Relaxed point defects in Sb3AsS6 (Pmc21)

Each is one defect in a periodic cell, named by the atoms that it adds and removes. Nearby atoms may have rearranged, and its site needn't be the most stable one. Unless it was free, the lattice is the bulk crystal's, which may come from another functional.

Mn in place of one Sb atom (As6MnS36Sb17, charge +4, atomic moments summing to 2.2 μB), loosely relaxed in r2SCAN+rVV10:
60
Lattice="0 -11.0605 0 -11.2973 0 0 0 0 -11.5285" pbc="T T T"
S -7.525 -4.291 -11.415
S -3.828 -4.298 -11.413
S -0.026 -4.297 -11.319
S -5.66 -8.896 -10.486
S -9.417 -8.888 -10.419
S -1.909 -8.896 -10.414
Sb -9.413 -2.451 -10.258
Sb -5.664 -2.512 -10.293
Sb -1.899 -2.449 -10.244
S -7.555 -0.707 -9.633
S -3.781 -0.71 -9.63
S -0.015 -0.717 -9.607
S -5.635 -6.074 -8.646
S -9.663 -6.27 -8.358
S -1.572 -6.286 -8.376
Sb -7.57 -7.853 -7.903
Sb -3.67 -7.897 -7.903
S -3.551 -3.611 -7.586
S -7.72 -3.544 -7.597
S -11.283 -3.437 -7.573
Mn -11.269 -7.686 -7.383
S -9.628 -9.299 -6.85
S -5.613 -9.608 -6.838
S -1.644 -9.289 -6.825
As -5.601 -5.058 -6.672
As -1.796 -4.696 -6.692
As -9.452 -4.648 -6.663
Sb -7.557 -1.02 -5.973
Sb -3.738 -0.912 -5.893
Sb -0.008 -0.997 -5.834
S -7.415 -6.741 -5.683
S -3.848 -6.744 -5.69
S -11.266 -6.747 -5.42
S -5.644 -2.135 -4.838
S -9.425 -2.17 -4.693
S -1.876 -2.154 -4.665
Sb -5.645 -8.576 -4.601
Sb -9.406 -8.646 -4.445
Sb -1.834 -8.598 -4.407
S -7.587 -10.383 -3.986
S -3.698 -10.349 -3.928
S -11.272 -10.334 -3.83
S -5.671 -4.982 -2.86
S -9.485 -4.991 -2.771
S -1.87 -5.002 -2.769
Sb -7.574 -3.161 -2.081
Sb -3.779 -3.183 -2.08
Sb -0.037 -3.259 -2.005
S -7.61 -7.555 -1.839
S -3.728 -7.57 -1.828
S -0.025 -7.61 -1.745
As -5.672 -6.276 -1.001
S -9.435 -1.455 -1.027
S -5.661 -1.473 -1.022
S -1.899 -1.476 -1.01
As -9.435 -6.356 -0.911
As -1.906 -6.367 -0.901
Sb -7.563 -10.112 -0.058
Sb -3.774 -10.11 -0.06
Sb -0.017 -10.064 -0.029

Mn in place of one Sb atom (As6MnS36Sb17, charge +2, atomic moments summing to 3.6 μB), loosely relaxed in r2SCAN+rVV10:
60
Lattice="0 -11.0605 0 -11.2973 0 0 0 0 -11.5285" pbc="T T T"
S -0.012 -4.293 -11.389
S -7.562 -4.236 -11.404
S -3.797 -4.246 -11.397
S -9.403 -8.865 -10.448
S -5.652 -8.913 -10.444
S -1.896 -8.903 -10.403
Sb -5.639 -2.505 -10.273
Sb -1.868 -2.453 -10.273
Sb -9.365 -2.422 -10.278
S -11.281 -0.697 -9.575
S -7.559 -0.69 -9.631
S -3.764 -0.726 -9.585
S -5.668 -6.079 -8.601
S -1.557 -6.294 -8.393
S -9.653 -6.282 -8.334
Sb -3.684 -7.913 -7.94
Sb -7.595 -7.865 -7.844
S -7.933 -3.39 -7.718
S -3.553 -3.645 -7.605
S -0.049 -3.435 -7.596
Mn -11.282 -7.718 -7.399
S -5.551 -9.607 -6.82
S -9.671 -9.339 -6.813
S -1.698 -9.281 -6.813
As -5.271 -4.996 -6.679
As -1.747 -4.739 -6.664
As -9.497 -4.579 -6.699
Sb -7.595 -1.034 -6.031
Sb -3.747 -0.911 -5.853
S -3.857 -6.645 -5.769
Sb -0.06 -0.955 -5.788
S -7.492 -6.875 -5.58
S -0.004 -6.784 -5.414
S -5.688 -2.164 -4.889
S -1.899 -2.239 -4.689
S -9.445 -2.115 -4.691
Sb -5.684 -8.673 -4.533
Sb -9.319 -8.508 -4.457
Sb -1.778 -8.669 -4.358
S -7.555 -10.378 -4.004
S -3.704 -10.437 -3.877
S -0.012 -10.364 -3.801
S -9.441 -4.995 -2.821
S -5.662 -4.975 -2.819
S -1.912 -4.999 -2.778
Sb -3.781 -3.182 -2.096
Sb -0.031 -3.21 -2.078
Sb -7.57 -3.144 -2.096
S -7.557 -7.584 -1.841
S -3.783 -7.601 -1.798
S -0.054 -7.597 -1.761
As -9.438 -6.316 -0.967
As -5.656 -6.349 -0.999
S -5.669 -1.484 -0.997
S -1.879 -1.469 -1.011
S -9.443 -1.423 -1.041
As -1.895 -6.338 -0.921
Sb -7.546 -10.107 -0.071
Sb -11.295 -10.11 -0.002
Sb -3.763 -10.132 -0.026

Mn in place of one Sb atom (As6MnS36Sb17, atomic moments summing to 3.7 μB), loosely relaxed in r2SCAN+rVV10:
60
Lattice="0 -11.0605 0 -11.2973 0 0 0 0 -11.5285" pbc="T T T"
Sb -11.281 -10.14 -11.513
S -3.786 -4.257 -11.409
S -0.006 -4.286 -11.407
S -7.52 -4.248 -11.407
S -5.628 -8.916 -10.459
S -9.377 -8.901 -10.439
S -1.877 -8.902 -10.418
Sb -5.641 -2.49 -10.255
Sb -9.394 -2.476 -10.242
Sb -1.887 -2.483 -10.243
S -11.295 -0.718 -9.569
S -7.531 -0.713 -9.589
S -3.757 -0.717 -9.573
S -5.648 -6.109 -8.655
S -9.629 -6.272 -8.469
S -1.649 -6.26 -8.467
Sb -7.606 -7.904 -7.894
Sb -3.689 -7.907 -7.891
S -7.639 -3.576 -7.639
S -3.656 -3.582 -7.608
S -11.282 -3.487 -7.552
Mn -0.001 -7.708 -7.482
S -5.632 -9.634 -6.805
S -9.633 -9.344 -6.845
S -1.682 -9.34 -6.844
As -5.622 -4.85 -6.811
As -9.437 -4.756 -6.719
As -1.826 -4.771 -6.707
Sb -7.563 -0.912 -5.856
Sb -3.751 -0.884 -5.83
Sb -0.016 -0.918 -5.756
S -7.494 -6.806 -5.681
S -3.81 -6.784 -5.689
S -0.011 -6.683 -5.302
S -5.662 -2.181 -4.835
S -9.433 -2.172 -4.68
S -1.892 -2.178 -4.674
Sb -5.652 -8.652 -4.538
Sb -9.462 -8.445 -4.5
Sb -1.84 -8.436 -4.494
S -7.571 -10.372 -3.928
S -3.74 -10.369 -3.892
S -0.009 -10.275 -3.85
S -9.404 -4.985 -2.793
S -5.659 -4.987 -2.84
S -1.918 -4.988 -2.795
Sb -7.546 -3.171 -2.095
Sb -3.775 -3.178 -2.096
Sb -0.014 -3.201 -2.091
S -7.556 -7.606 -1.81
S -3.786 -7.607 -1.803
S -0.022 -7.595 -1.734
As -9.425 -6.321 -0.95
As -5.669 -6.339 -1.012
S -9.43 -1.484 -0.991
S -5.651 -1.475 -0.979
S -1.878 -1.486 -0.986
As -1.915 -6.318 -0.948
Sb -7.513 -10.156 -0.039
Sb -3.74 -10.164 -0.023

Mn in place of one Sb atom (As6MnS36Sb17, charge -2, atomic moments summing to 4 μB), loosely relaxed in r2SCAN+rVV10:
60
Lattice="0 -11.0605 0 -11.2973 0 0 0 0 -11.5285" pbc="T T T"
Sb -11.258 -10.145 -11.524
S -11.288 -4.204 -11.363
S -7.512 -4.168 -11.363
S -3.774 -4.172 -11.367
S -9.374 -8.881 -10.452
S -5.623 -8.891 -10.474
S -1.859 -8.88 -10.433
Sb -5.642 -2.473 -10.251
Sb -9.399 -2.468 -10.249
Sb -1.872 -2.478 -10.241
S -11.281 -0.679 -9.567
S -7.523 -0.671 -9.579
S -3.742 -0.677 -9.566
S -9.518 -6.231 -8.567
S -1.793 -6.221 -8.551
S -5.644 -6.118 -8.634
Sb -7.628 -7.915 -7.874
Sb -3.676 -7.907 -7.872
S -7.567 -3.533 -7.651
Mn -0.011 -7.759 -7.552
S -11.288 -3.523 -7.624
S -3.691 -3.507 -7.632
S -5.659 -9.689 -6.753
S -9.525 -9.47 -6.793
S -1.782 -9.478 -6.791
As -9.449 -4.785 -6.809
As -5.694 -4.776 -6.844
As -1.9 -4.759 -6.801
Sb -7.563 -0.868 -5.807
Sb -3.768 -0.859 -5.806
S -7.511 -6.817 -5.665
Sb -0.012 -0.866 -5.747
S -3.788 -6.834 -5.647
S -0.01 -6.744 -5.336
S -5.665 -2.197 -4.811
S -9.446 -2.19 -4.703
S -1.882 -2.171 -4.697
Sb -5.673 -8.713 -4.496
Sb -9.485 -8.45 -4.514
Sb -1.878 -8.447 -4.521
S -7.549 -10.421 -3.826
S -3.773 -10.404 -3.821
S -0.005 -10.303 -3.826
S -9.395 -4.97 -2.767
S -5.659 -4.961 -2.799
S -1.913 -4.968 -2.769
Sb -7.535 -3.162 -2.08
Sb -3.768 -3.16 -2.08
Sb 0.001 -3.189 -2.072
S -11.272 -7.593 -1.773
S -7.485 -7.61 -1.847
S -3.763 -7.605 -1.844
As -9.442 -6.435 -0.988
As -5.694 -6.431 -1.025
As -1.959 -6.431 -0.99
S -9.421 -1.436 -0.982
S -5.642 -1.42 -0.968
S -1.868 -1.441 -0.977
Sb -7.496 -10.161 -0.032
Sb -3.724 -10.169 -0.011

Mn in place of one Sb atom (As6MnS36Sb17, charge -1, atomic moments summing to 4.5 μB), loosely relaxed in r2SCAN+rVV10:
60
Lattice="0 -11.0605 0 -11.2973 0 0 0 0 -11.5285" pbc="T T T"
Sb -11.273 -10.145 -11.526
S -11.294 -4.278 -11.421
S -7.52 -4.234 -11.411
S -3.773 -4.239 -11.417
S -5.622 -8.925 -10.452
S -9.375 -8.909 -10.437
S -1.861 -8.905 -10.418
Sb -5.652 -2.491 -10.256
Sb -9.403 -2.48 -10.242
Sb -1.891 -2.485 -10.239
S -11.292 -0.714 -9.576
S -7.53 -0.711 -9.591
S -3.751 -0.715 -9.578
S -9.507 -6.225 -8.578
S -1.783 -6.218 -8.561
S -5.636 -6.112 -8.644
Sb -7.623 -7.913 -7.879
Sb -3.674 -7.91 -7.875
Mn -0.002 -7.755 -7.551
S -11.284 -3.515 -7.606
S -7.568 -3.522 -7.629
S -3.697 -3.505 -7.606
S -5.651 -9.672 -6.751
S -9.519 -9.461 -6.795
S -1.78 -9.466 -6.788
As -9.419 -4.798 -6.809
As -5.66 -4.801 -6.837
As -1.877 -4.782 -6.799
Sb -7.557 -0.867 -5.796
Sb -3.77 -0.857 -5.792
S -7.508 -6.798 -5.68
S -3.791 -6.812 -5.666
Sb -0.011 -0.872 -5.739
S -0.004 -6.73 -5.341
S -5.665 -2.193 -4.79
S -9.442 -2.179 -4.685
S -1.885 -2.161 -4.681
Sb -5.662 -8.705 -4.496
Sb -9.465 -8.451 -4.52
Sb -1.863 -8.439 -4.523
S -7.547 -10.4 -3.822
S -3.77 -10.385 -3.814
S -0.004 -10.281 -3.828
S -9.402 -4.979 -2.798
S -5.658 -4.979 -2.826
S -1.912 -4.98 -2.803
Sb -7.539 -3.162 -2.107
Sb -3.775 -3.161 -2.11
Sb -0.01 -3.181 -2.107
S -7.539 -7.59 -1.79
S -3.788 -7.59 -1.792
S -0.014 -7.576 -1.726
As -5.675 -6.331 -0.989
S -9.427 -1.478 -0.988
S -5.644 -1.463 -0.983
S -1.873 -1.479 -0.986
As -9.44 -6.299 -0.943
As -1.922 -6.298 -0.948
Sb -7.506 -10.153 -0.041
Sb -3.731 -10.162 -0.02

Mn in place of one Sb atom (As6MnS36Sb17, charge +1, atomic moments summing to 2.9 μB), loosely relaxed in r2SCAN+rVV10:
60
Lattice="0 -11.0605 0 -11.2973 0 0 0 0 -11.5285" pbc="T T T"
Sb -11.205 -10.119 -11.514
S -11.259 -4.195 -11.399
S -3.763 -4.191 -11.373
S -5.554 -8.826 -10.535
S -1.803 -8.962 -10.391
S -9.355 -8.809 -10.445
Sb -1.853 -2.556 -10.302
Sb -5.537 -2.382 -10.23
Sb -9.37 -2.329 -10.234
S -11.197 -0.708 -9.56
S -3.74 -0.712 -9.569
S -7.491 -0.593 -9.573
S -5.719 -6.083 -8.591
S -1.594 -6.285 -8.41
S -9.672 -6.262 -8.321
Sb -7.648 -7.86 -7.858
Sb -3.7 -7.949 -7.936
S -3.599 -3.647 -7.613
S -7.904 -3.38 -7.626
S -0.058 -3.433 -7.581
Mn -0.043 -7.716 -7.408
S -1.716 -9.283 -6.859
S -5.576 -9.602 -6.809
S -9.731 -9.339 -6.831
As -5.318 -4.994 -6.676
As -1.778 -4.745 -6.675
As -9.517 -4.577 -6.658
Sb -7.64 -1.075 -6.065
Sb -3.778 -0.897 -5.879
S -3.884 -6.657 -5.783
Sb -0.102 -0.925 -5.78
S -7.537 -6.878 -5.585
S -0.06 -6.765 -5.439
S -5.71 -2.139 -4.899
S -1.937 -2.234 -4.708
S -9.489 -2.096 -4.683
Sb -5.789 -8.649 -4.535
Sb -9.442 -8.519 -4.475
Sb -1.934 -8.661 -4.306
S -7.623 -10.353 -4.007
S -3.76 -10.448 -3.878
S -0.089 -10.356 -3.785
S -5.61 -4.982 -2.903
S -9.463 -4.945 -2.857
S -1.881 -4.989 -2.787
Sb -7.553 -3.109 -2.183
Sb -3.733 -3.175 -2.094
Sb -0.035 -3.19 -2.118
S -3.357 -7.836 -1.911
S -11.246 -7.626 -1.82
S -7.656 -7.517 -1.821
S -9.319 -1.479 -1.057
As -1.835 -6.467 -0.997
As -9.497 -6.283 -1
As -5.985 -6.094 -0.989
S -5.669 -1.479 -1
S -1.855 -1.452 -0.986
Sb -3.681 -10.106 -0.09
Sb -7.47 -10.089 -0.027
S -7.405 -4.432 -0.05

Mn in place of one Sb atom (As6MnS36Sb17, charge +3, atomic moments summing to 1.5 μB), relaxed in r2SCAN+rVV10:
60
Lattice="0 -11.0605 0 -11.2973 0 0 0 0 -11.5285" pbc="T T T"
S -11.216 -4.237 -11.395
Mn -11.19 -10.723 -11.294
S -7.575 -4.079 -11.301
S -3.612 -4.063 -11.306
S -9.621 -9.116 -10.837
S -1.514 -9.154 -10.736
S -5.54 -8.834 -10.586
Sb -5.499 -2.377 -10.186
Sb -1.814 -2.445 -10.175
Sb -9.166 -2.344 -10.113
S -7.419 -0.569 -9.587
S -3.672 -0.619 -9.549
S -11.117 -0.709 -9.349
S -9.52 -6.204 -8.671
S -5.703 -6.153 -8.653
S -1.865 -6.217 -8.682
Sb -3.839 -7.991 -8.007
Sb -0.056 -7.99 -7.952
Sb -7.598 -7.98 -7.898
S -8.118 -3.251 -7.871
S -0.135 -3.517 -7.656
S -3.635 -3.6 -7.599
As -9.57 -4.69 -6.925
S -5.685 -9.643 -6.794
S -2.032 -9.638 -6.761
As -1.835 -4.858 -6.815
S -9.458 -9.668 -6.735
As -5.313 -5.004 -6.738
S -3.941 -6.657 -5.847
Sb -7.631 -0.856 -5.779
Sb -3.856 -0.94 -5.76
Sb -0.098 -0.919 -5.761
S -7.596 -6.9 -5.675
S -0.069 -6.947 -5.701
S -5.78 -2.231 -4.768
S -1.952 -2.205 -4.683
Sb -9.473 -8.458 -4.562
S -9.508 -2.092 -4.647
Sb -5.769 -8.651 -4.494
Sb -1.923 -8.734 -4.463
S -3.847 -10.442 -3.797
S -7.566 -10.333 -3.808
S -0.111 -10.344 -3.803
S -9.349 -4.919 -2.811
S -1.867 -4.881 -2.775
S -5.606 -4.884 -2.604
Sb -7.411 -3.196 -2.084
Sb -3.794 -3.157 -2.077
Sb -11.254 -3.113 -2.071
S -7.428 -7.555 -1.756
S -3.754 -7.552 -1.783
S -11.286 -7.436 -1.835
As -9.493 -6.194 -0.941
As -1.772 -6.231 -0.943
S -5.587 -1.416 -0.938
S -1.565 -1.167 -0.786
S -9.612 -1.038 -0.808
As -5.589 -6.683 -0.668
Sb -7.548 -10.18 -0.201
Sb -3.593 -10.183 -0.127

Mn in place of one Sb atom (As6MnS36Sb17, charge -4, atomic moments summing to 3.9 μB), loosely relaxed in r2SCAN+rVV10:
60
Lattice="0 -11.0605 0 -11.2973 0 0 0 0 -11.5285" pbc="T T T"
Sb -7.503 -10.19 -11.482
Sb -0.014 -10.232 -11.515
Sb -3.754 -10.212 -11.429
S -7.595 -4.314 -11.363
S -11.261 -4.187 -11.307
S -3.78 -4.117 -11.334
S -9.425 -8.804 -10.616
S -1.9 -8.955 -10.356
S -5.6 -8.887 -10.374
Sb -9.422 -2.461 -10.232
Sb -5.663 -2.508 -10.216
Sb -1.86 -2.591 -10.039
S -3.797 -0.751 -9.497
S -11.294 -0.704 -9.493
S -7.522 -0.638 -9.489
S -1.849 -6 -8.727
S -9.358 -6.194 -8.454
S -5.736 -6.147 -8.468
Sb -7.533 -8.074 -7.785
Sb -11.286 -7.928 -7.767
Sb -3.713 -7.727 -7.777
S -10.781 -3.338 -7.636
S -4.307 -3.328 -7.625
As -1.87 -4.076 -7.465
S -7.55 -3.488 -7.523
S -9.461 -9.703 -6.858
S -5.565 -9.655 -6.745
S -1.905 -9.648 -6.727
As -9.308 -4.714 -6.68
As -5.766 -4.704 -6.667
Sb -7.547 -0.778 -5.68
Sb -3.794 -0.832 -5.651
Sb -0.002 -0.777 -5.726
S -3.708 -6.711 -5.597
S -7.619 -7.057 -5.526
S -11.238 -6.941 -5.517
Mn -9.434 -8.592 -4.673
S -1.855 -2.21 -4.747
S -9.418 -2.062 -4.615
S -5.714 -2.131 -4.588
Sb -5.688 -8.575 -4.468
Sb -1.806 -8.555 -4.45
S -11.213 -10.225 -3.799
S -7.599 -10.22 -3.793
S -3.766 -10.401 -3.689
S -9.391 -5.133 -3.036
S -5.63 -4.933 -2.767
S -1.91 -4.885 -2.709
As -9.363 -7.218 -2.245
Sb -7.575 -3.368 -2.067
Sb -0.072 -3.094 -1.977
Sb -3.754 -2.974 -2.016
S -6.981 -7.823 -1.906
S -0.552 -7.803 -1.862
S -3.774 -7.534 -1.752
S -1.825 -1.397 -1.137
S -5.732 -1.466 -0.993
As -5.591 -6.34 -0.942
As -1.959 -6.341 -0.927
S -9.413 -1.34 -0.939

Mn in place of one Sb atom (As6MnS36Sb17, charge -3, atomic moments summing to 4.6 μB), relaxed in r2SCAN+rVV10:
60
Lattice="0 -11.0605 0 -11.2973 0 0 0 0 -11.5285" pbc="T T T"
Sb -7.447 -10.152 -11.497
S -11.25 -4.209 -11.342
S -3.612 -4.178 -11.312
S -7.448 -4.081 -11.322
S -1.793 -8.78 -10.617
S -9.318 -8.842 -10.477
S -5.581 -8.864 -10.396
Sb -9.237 -2.467 -10.172
Sb -5.453 -2.477 -10.184
Sb -1.702 -2.436 -10.229
S -7.422 -0.67 -9.547
S -11.206 -0.608 -9.519
S -3.68 -0.645 -9.535
S -5.773 -6.06 -8.562
S -1.918 -6.147 -8.558
S -9.533 -6.123 -8.471
Sb -3.878 -7.915 -7.894
Sb -0.154 -8.113 -7.781
Sb -7.774 -7.936 -7.727
S -0.11 -3.433 -7.599
S -7.915 -3.295 -7.573
S -3.701 -3.524 -7.494
S -2.067 -9.653 -6.903
S -9.528 -9.691 -6.807
As -1.852 -4.78 -6.753
As -9.509 -4.614 -6.75
S -5.726 -9.609 -6.701
As -5.403 -4.933 -6.674
S -3.97 -6.605 -5.738
Sb -7.71 -0.836 -5.743
Sb -0.221 -0.743 -5.724
Sb -3.917 -0.811 -5.633
S -0.099 -7.005 -5.549
S -7.744 -6.932 -5.471
S -5.831 -2.169 -4.682
S -1.992 -2.151 -4.665
S -9.627 -1.985 -4.603
Mn -9.568 -8.58 -4.536
Sb -5.876 -8.636 -4.402
Sb -1.962 -8.478 -4.344
S -7.731 -10.247 -3.771
S -0.226 -10.213 -3.764
S -3.94 -10.423 -3.651
S -1.761 -5.031 -3.016
S -9.26 -4.815 -2.781
S -5.585 -4.858 -2.696
S -10.426 -7.804 -2.208
Sb -11.248 -3.204 -2.031
Sb -3.649 -3.204 -2.031
Sb -7.444 -3.001 -2.026
As -1.596 -7.008 -1.85
S -4.051 -7.66 -1.849
S -7.317 -7.503 -1.79
As -9.186 -6.37 -1.06
As -5.549 -6.322 -0.886
S -9.364 -1.378 -0.944
S -5.478 -1.44 -0.919
S -1.778 -1.358 -0.926
Sb -11.197 -10.212 -0.005
Sb -3.692 -10.126 -0.007

Ni in place of one Sb atom (As6NiS36Sb17, charge -1, atomic moments summing to 1.8 μB), loosely relaxed in r2SCAN+rVV10:
60
Lattice="0 -11.0605 0 -11.2973 0 0 0 0 -11.5285" pbc="T T T"
Sb -11.28 -10.164 -11.5
S -0.006 -4.314 -11.435
S -7.534 -4.237 -11.415
S -3.777 -4.24 -11.419
S -9.377 -8.905 -10.441
S -5.632 -8.947 -10.447
S -1.881 -8.906 -10.422
Sb -5.645 -2.507 -10.255
Sb -9.385 -2.488 -10.233
Sb -1.89 -2.492 -10.24
S -11.295 -0.715 -9.559
S -7.538 -0.724 -9.598
S -3.753 -0.731 -9.586
S -5.638 -6.089 -8.693
S -9.611 -6.277 -8.478
S -1.667 -6.266 -8.477
Sb -7.674 -7.898 -7.881
Sb -3.621 -7.893 -7.889
S -11.285 -3.489 -7.585
S -7.661 -3.531 -7.645
S -3.632 -3.547 -7.614
Ni -11.294 -7.705 -7.478
As -5.58 -4.875 -6.857
S -5.634 -9.691 -6.762
S -9.6 -9.363 -6.809
S -1.713 -9.354 -6.808
As -1.837 -4.767 -6.755
As -9.411 -4.745 -6.772
Sb -7.558 -0.86 -5.83
Sb -3.769 -0.837 -5.798
S -7.487 -6.804 -5.675
S -3.828 -6.76 -5.699
Sb -0.021 -0.888 -5.735
S -0.006 -6.756 -5.368
S -5.67 -2.196 -4.853
S -1.885 -2.166 -4.669
S -9.446 -2.149 -4.671
Sb -5.653 -8.716 -4.511
Sb -9.452 -8.415 -4.506
Sb -1.822 -8.42 -4.497
S -7.557 -10.396 -3.856
S -3.756 -10.401 -3.822
S -0.013 -10.256 -3.831
S -9.399 -4.99 -2.81
S -5.662 -4.985 -2.824
S -1.926 -4.993 -2.807
Sb -7.546 -3.164 -2.113
Sb -3.781 -3.175 -2.12
Sb -0.014 -3.186 -2.106
S -7.533 -7.603 -1.794
S -3.808 -7.605 -1.786
S -0.026 -7.578 -1.739
As -5.672 -6.354 -0.991
As -9.445 -6.298 -0.952
S -9.444 -1.488 -0.992
S -5.654 -1.48 -0.979
S -1.866 -1.489 -0.99
As -1.908 -6.301 -0.946
Sb -7.518 -10.152 -0.048
Sb -3.741 -10.158 -0.031

Ni in place of one Sb atom (As6NiS36Sb17, charge +1), loosely relaxed in r2SCAN+rVV10:
60
Lattice="0 -11.0605 0 -11.2973 0 0 0 0 -11.5285" pbc="T T T"
S -11.255 -4.433 -11.504
Ni -0.026 -9.051 -11.308
S -3.791 -4.237 -11.29
S -7.743 -4.086 -11.26
S -9.282 -9.04 -10.623
S -5.569 -9.094 -10.53
S -2.012 -8.793 -10.489
Sb -9.378 -2.242 -10.424
Sb -2.136 -2.63 -10.285
Sb -5.765 -2.44 -10.185
S -10.547 -10.437 -9.819
S -7.511 -0.656 -9.682
S -3.719 -0.762 -9.63
S -9.393 -6.116 -8.607
S -5.637 -6.137 -8.609
S -1.852 -6.106 -8.573
Sb -3.722 -7.915 -7.871
Sb -11.285 -7.91 -7.812
Sb -7.504 -7.923 -7.848
S -11.268 -3.507 -7.582
S -7.472 -3.482 -7.61
S -3.717 -3.494 -7.613
S -5.628 -9.643 -6.783
S -1.861 -9.62 -6.755
As -9.416 -4.762 -6.793
As -5.633 -4.76 -6.802
S -9.414 -9.607 -6.7
As -1.841 -4.769 -6.742
Sb -7.543 -0.971 -5.803
Sb -3.778 -0.951 -5.764
Sb -11.296 -0.941 -5.728
S -3.751 -6.853 -5.645
S -11.273 -6.801 -5.609
S -7.518 -6.848 -5.642
S -9.411 -2.25 -4.693
S -5.664 -2.23 -4.678
S -1.888 -2.227 -4.665
Sb -5.666 -8.606 -4.523
Sb -1.916 -8.62 -4.497
Sb -9.409 -8.623 -4.447
S -7.527 -10.402 -3.847
S -3.765 -10.398 -3.827
S -0.004 -10.379 -3.786
S -9.444 -5.115 -2.752
S -1.958 -5.113 -2.777
S -5.74 -5.027 -2.579
Sb -0.134 -3.24 -2.193
Sb -3.84 -3.27 -2.104
Sb -7.645 -3.145 -2.066
S -3.811 -7.683 -1.863
S -7.352 -7.802 -1.74
S -0.17 -7.701 -1.45
S -9.524 -1.405 -1.172
S -5.65 -1.563 -1.003
S -1.801 -1.6 -0.972
As -5.674 -6.616 -0.871
As -2.095 -6.424 -0.877
As -9.793 -6.07 -0.768
Sb -7.337 -10.201 -0.401
Sb -3.618 -10.188 -0.131

Ni in place of one Sb atom (As6NiS36Sb17, charge +3), loosely relaxed in r2SCAN+rVV10:
60
Lattice="0 -11.0605 0 -11.2973 0 0 0 0 -11.5285" pbc="T T T"
Ni -0.118 -8.785 -11.277
S -7.704 -4.197 -11.319
S -3.829 -4.136 -11.293
S -9.326 -8.765 -10.669
S -5.641 -9.103 -10.595
S -2.155 -8.656 -10.545
Sb -9.448 -2.622 -10.4
Sb -2.114 -2.568 -10.329
Sb -5.738 -2.312 -10.141
S -3.734 -0.7 -9.651
S -7.685 -0.679 -9.619
S -10.709 -9.685 -9.51
S -5.599 -6.213 -8.652
S -1.699 -6.254 -8.517
S -9.422 -6.236 -8.538
Sb -3.679 -7.994 -7.902
Sb -7.394 -8.017 -7.841
S -3.638 -3.624 -7.656
S -7.532 -3.608 -7.648
Sb -11.174 -7.835 -7.537
S -11.242 -3.552 -7.544
S -5.595 -9.701 -6.784
S -1.703 -9.591 -6.816
As -5.609 -4.873 -6.826
As -9.406 -4.785 -6.696
As -1.769 -4.801 -6.686
S -9.4 -9.584 -6.647
Sb -3.726 -1.047 -5.87
Sb -7.524 -1.027 -5.837
S -3.721 -6.921 -5.652
Sb -11.263 -1.029 -5.746
S -7.448 -6.894 -5.646
S -11.236 -6.704 -5.411
S -5.622 -2.263 -4.771
S -9.377 -2.316 -4.707
S -1.878 -2.302 -4.707
Sb -5.564 -8.572 -4.554
Sb -1.842 -8.722 -4.448
Sb -9.292 -8.737 -4.315
S -7.477 -10.489 -3.852
S -3.684 -10.453 -3.932
S -11.251 -10.474 -3.772
S -9.458 -5.027 -2.852
S -2.031 -5.023 -2.816
S -5.746 -4.987 -2.628
Sb -0.115 -3.129 -2.166
Sb -3.8 -3.254 -2.136
Sb -7.642 -3.183 -2.109
S -3.894 -7.676 -1.932
S -7.526 -7.707 -1.727
S -0.239 -7.642 -1.595
As -2.157 -6.406 -0.95
S -9.579 -1.473 -1.026
S -1.847 -1.523 -1.017
As -5.77 -6.585 -0.928
As -9.704 -6.087 -0.918
S -5.767 -1.428 -0.948
Sb -7.436 -10.413 -0.243
Sb -3.688 -10.129 -0.216
S -0.004 -4.417 -0.001

Ni in place of one Sb atom (As6NiS36Sb17, charge -3, atomic moments summing to 1.7 μB), loosely relaxed in r2SCAN+rVV10:
60
Lattice="0 -11.0605 0 -11.2973 0 0 0 0 -11.5285" pbc="T T T"
Sb -3.781 -10.186 -11.469
Sb -0.012 -10.194 -11.523
S -11.268 -4.253 -11.359
S -7.604 -4.22 -11.352
S -3.793 -4.11 -11.373
S -9.429 -8.808 -10.599
S -5.653 -8.886 -10.418
S -1.929 -8.887 -10.402
Sb -9.375 -2.466 -10.219
Sb -5.671 -2.531 -10.219
Sb -1.813 -2.512 -10.24
S -7.539 -0.666 -9.553
S -3.779 -0.738 -9.551
S -0.023 -0.654 -9.529
S -5.612 -6.036 -8.592
S -9.404 -6.154 -8.468
S -1.783 -6.115 -8.531
Sb -3.711 -7.862 -7.907
Sb -11.197 -8.023 -7.768
Sb -7.569 -8.033 -7.723
S -0.03 -3.42 -7.609
S -7.857 -3.301 -7.624
S -3.548 -3.475 -7.463
S -5.596 -9.658 -6.768
S -9.373 -9.61 -6.764
S -1.962 -9.577 -6.753
As -9.401 -4.601 -6.764
As -5.238 -4.944 -6.686
As -1.732 -4.72 -6.735
Sb -7.577 -0.808 -5.79
S -3.862 -6.564 -5.743
Sb -0.024 -0.756 -5.711
Sb -3.789 -0.776 -5.59
S -11.148 -7.029 -5.482
S -7.628 -6.992 -5.48
S -5.744 -2.125 -4.674
Ni -9.387 -8.494 -4.565
S -1.805 -2.111 -4.599
S -9.464 -1.991 -4.615
Sb -5.79 -8.613 -4.423
Sb -1.739 -8.53 -4.394
S -7.691 -10.167 -3.861
S -11.169 -10.116 -3.843
S -3.768 -10.439 -3.601
S -9.401 -5.022 -3.1
S -5.646 -4.877 -2.764
S -1.96 -4.918 -2.759
As -9.391 -7.155 -2.217
Sb -11.288 -3.292 -2.074
Sb -7.607 -3.239 -2.073
Sb -3.791 -3.011 -2.065
S -7.025 -7.766 -2.007
S -0.613 -7.809 -1.938
S -3.836 -7.542 -1.788
As -2.013 -6.381 -0.959
As -5.624 -6.341 -0.973
S -1.841 -1.455 -0.968
S -9.442 -1.378 -0.952
S -5.709 -1.461 -0.936
Sb -7.545 -10.184 -0.007
